Relaxed structures: C2/m TaAs2(20-1) on Cmcm CrB(111)

3 cells of TaAs2(20-1) on 4 of CrB(111), with [1-32] along [31-4]; the film is strained by −1.3% and −3.6% in the plane and +1.3% along its normal. The learned potential PET-MAD placed the film on the substrate, for up to three pairs of terminations. DFT then relaxed up to 6 Å on each side of the interface, with the rest of the substrate held and the rest of the film rigid, and the same atoms of each slab alone.

The interface (36 As, 48 B, 48 Cr and 18 Ta atoms), relaxed in r2SCAN+rVV10:
150
Lattice="7.1791 4.0279 0 -2.0561 8.0559 0 0 0 38.4" pbc="T T F"
B 0.5 3.335 7.009
B 4.603 3.335 7.009
B -0.528 7.363 7.009
B 3.575 7.363 7.009
Cr 2.511 3.879 7.323
Cr 6.615 3.879 7.323
Cr 1.483 7.907 7.323
Cr 5.586 7.907 7.323
B 3.557 2.048 7.478
B 2.529 6.075 7.478
B 6.633 6.076 7.478
B 5.605 10.104 7.478
Cr 1.499 1.387 7.607
Cr 0.471 5.415 7.607
Cr 4.574 5.415 7.607
Cr 3.546 9.443 7.607
B 2.572 2.691 8.968
B 1.544 6.719 8.968
B 5.648 6.719 8.968
B 4.62 10.747 8.968
Cr 0.493 3.324 9.164
Cr 4.596 3.324 9.164
Cr -0.535 7.352 9.164
Cr 3.569 7.352 9.164
Cr 2.556 4.883 9.488
Cr 6.659 4.883 9.488
Cr 1.528 8.911 9.488
Cr 5.631 8.911 9.488
B 1.523 1.475 9.684
B 0.495 5.503 9.684
B 4.599 5.503 9.684
B 3.571 9.531 9.684
B 0.503 2.188 10.94
B -0.525 6.216 10.94
B 3.578 6.216 10.94
B 2.55 10.244 10.94
Cr 2.554 2.796 11.098
Cr 1.526 6.824 11.098
Cr 5.63 6.824 11.098
Cr 4.602 10.852 11.098
Cr 0.499 4.368 11.499
Cr 4.603 4.368 11.499
Cr -0.529 8.396 11.499
Cr 3.575 8.396 11.499
B 2.551 4.973 11.659
B 6.654 4.973 11.659
B 1.523 9.001 11.659
B 5.626 9.001 11.659
B 2.555 1.667 12.91
B 1.527 5.695 12.91
B 5.63 5.695 12.91
B 4.603 9.723 12.91
Cr 0.503 2.273 13.069
Cr -0.525 6.301 13.069
Cr 3.579 6.301 13.069
Cr 2.551 10.329 13.069
Cr 2.545 3.855 13.482
Cr 6.655 3.854 13.496
Cr 1.518 7.88 13.498
Cr 5.622 7.889 13.494
B 0.496 4.458 13.643
B 4.603 4.45 13.636
B 3.575 8.488 13.642
B -0.525 8.47 13.653
B 0.507 1.137 14.9
B -0.526 5.18 14.906
B 3.574 5.177 14.879
B 2.549 9.201 14.888
Cr 2.555 1.743 15.071
Cr 1.515 5.777 15.07
Cr 5.635 5.765 15.058
Cr 4.6 9.806 15.092
Cr 0.513 3.33 15.446
Cr 4.609 3.32 15.436
Cr 3.587 7.351 15.423
Cr -0.515 7.337 15.491
B 6.661 3.919 15.639
B 2.53 3.961 15.611
B 1.517 7.974 15.644
B 5.634 7.968 15.634
B 5.626 4.623 16.913
Cr 0.514 1.22 17.01
B 1.54 4.655 17.037
Cr -0.517 5.268 17.046
Cr 3.615 5.253 16.954
B 0.51 8.676 17.005
B 4.627 8.652 16.957
Cr 2.614 9.28 16.998
Cr 2.569 2.803 17.32
Cr 5.643 6.812 17.319
Cr 1.58 6.822 17.351
Cr 4.565 10.853 17.439
B 0.514 3.345 17.539
B 3.588 7.404 17.539
B 4.581 3.403 17.561
B -0.522 7.388 17.722
As -0.724 3.936 19.337
As 6.925 4.801 19.337
As 3.932 6.182 19.312
As 3.36 9.357 19.342
As 2.294 2.441 19.546
As 0.802 7.423 19.543
Ta 4.612 3.704 20.013
Ta 1.603 4.994 20.015
Ta -1.495 6.402 20.098
Ta 0.479 2.555 21.343
Ta 4.578 7.921 21.253
Ta 1.556 9.248 21.344
As 5.371 5.472 21.835
As 2.308 6.788 21.841
As -0.785 8.182 21.889
As 2.796 3.656 22.074
As -0.273 4.988 22.069
As 3.839 10.382 22.067
As 0.59 2.763 24.018
As 4.689 8.138 23.99
As 1.61 9.473 24.02
As 5.165 4.924 24.203
As 2.087 6.267 24.203
As -0.992 7.609 24.203
Ta 2.88 3.857 24.828
Ta -0.199 5.199 24.828
Ta 3.902 10.57 24.828
Ta 1.821 1.359 25.956
Ta 5.921 6.729 25.956
Ta 2.843 8.072 25.956
As 6.712 4.323 26.578
As 3.633 5.666 26.578
As 0.555 7.008 26.578
As 4.106 2.437 26.796
As 1.027 3.78 26.796
As 5.128 9.15 26.796
As 1.907 1.582 28.657
As 6.008 6.952 28.657
As 2.929 8.295 28.657
As 6.485 3.736 28.879
As 3.407 5.078 28.879
As 0.329 6.421 28.879
Ta 4.2 2.678 29.522
Ta 1.121 4.02 29.522
Ta 5.222 9.391 29.522
Ta 0.05 1.501 30.599
Ta 4.151 6.872 30.599
Ta 1.072 8.214 30.599
As 4.951 4.506 31.339
As 1.872 5.849 31.339
As -1.206 7.192 31.339
As 2.325 2.557 31.503
As -0.753 3.9 31.503
As 3.348 9.271 31.503

The strained slab of C2/m TaAs2(20-1) alone (36 As and 18 Ta atoms), relaxed in r2SCAN+rVV10:
54
Lattice="7.1791 4.0279 0 -2.0561 8.0559 0 0 0 25.6" pbc="T T F"
As 2.285 2.574 6.727
As -0.793 3.917 6.727
As 6.865 4.728 6.721
As 3.787 6.071 6.721
As 0.708 7.413 6.721
As 3.307 9.288 6.727
Ta 4.599 3.716 7.543
Ta 1.521 5.058 7.543
Ta -1.558 6.401 7.543
Ta 0.438 2.522 8.683
Ta 4.539 7.893 8.683
Ta 1.46 9.235 8.683
As 5.335 5.486 9.274
As 2.257 6.829 9.274
As -0.822 8.172 9.274
As 2.74 3.636 9.482
As -0.338 4.978 9.482
As 3.762 10.349 9.482
As 0.534 2.768 11.404
As 4.635 8.139 11.404
As 1.556 9.482 11.404
As 5.11 4.929 11.612
As 2.031 6.272 11.612
As -1.047 7.614 11.612
Ta 2.824 3.862 12.237
Ta -0.254 5.205 12.237
Ta 3.847 10.575 12.237
Ta 1.765 1.364 13.365
Ta 5.866 6.734 13.365
Ta 2.788 8.077 13.365
As 6.656 4.328 13.988
As 3.578 5.671 13.988
As 0.5 7.013 13.988
As 4.05 2.442 14.205
As 0.972 3.785 14.205
As 5.073 9.155 14.205
As 1.852 1.587 16.066
As 5.952 6.957 16.066
As 2.874 8.3 16.066
As 6.43 3.741 16.288
As 3.352 5.083 16.288
As 0.273 6.426 16.288
Ta 4.145 2.683 16.931
Ta 1.066 4.025 16.931
Ta 5.167 9.396 16.931
Ta -0.005 1.506 18.008
Ta 4.095 6.877 18.008
Ta 1.017 8.219 18.008
As 4.896 4.511 18.748
As 1.817 5.854 18.748
As -1.261 7.197 18.748
As 2.27 2.562 18.912
As -0.808 3.905 18.912
As 3.293 9.275 18.912
